Relaxed structures: Fm-3m Pt(100) on P4/mmm TiAl(110)

2 cells of Pt(100) on 1 of TiAl(110), with [010] along [1-10]; the film is strained by +3.2% and +0.8% in the plane and −3.3% along its normal. The learned potential PET-MAD placed the film on the substrate, for up to three pairs of terminations. DFT then relaxed up to 6 Å on each side of the interface, with the rest of the substrate held and the rest of the film rigid, and the same atoms of each slab alone.

The interface (Al6Pt12Ti6), relaxed in r2SCAN+rVV10:
24
Lattice="3.9686 0 0 0 4.0613 0 0 0 34.56" pbc="T T F"
Al 3.966 2.028 6.713
Ti 1.981 4.061 6.711
Al 1.984 2.029 8.645
Ti 0.001 4.059 8.681
Ti 1.984 0 10.649
Al 3.968 2.03 10.645
Al 1.984 2.03 12.628
Ti 3.968 4.061 12.613
Ti 1.984 0 14.589
Al 3.968 2.03 14.617
Ti 3.968 0 16.608
Al 1.984 2.031 16.671
Pt 1.984 0 18.339
Pt 3.968 2.031 18.32
Pt 3.968 0.001 20.383
Pt 1.984 2.032 20.36
Pt 1.983 0.002 22.271
Pt 3.968 2.032 22.278
Pt 3.968 0.002 24.128
Pt 1.984 2.032 24.128
Pt 1.986 0.001 26.024
Pt 0.001 2.032 26.024
Pt 0.002 0.002 27.874
Pt 1.986 2.032 27.874

The strained slab of Fm-3m Pt(100) alone (Pt12), relaxed in r2SCAN+rVV10:
12
Lattice="3.9686 0 0 0 4.0613 0 0 0 22.4" pbc="T T F"
Pt 1.984 0.006 6.567
Pt 3.968 2.037 6.567
Pt 3.968 0.006 8.394
Pt 1.983 2.037 8.394
Pt 1.983 0.006 10.263
Pt 3.968 2.036 10.263
Pt 3.967 0.006 12.149
Pt 1.983 2.036 12.149
Pt 1.985 0.005 14.045
Pt 0.001 2.036 14.045
Pt 0.002 0.006 15.894
Pt 1.986 2.036 15.894
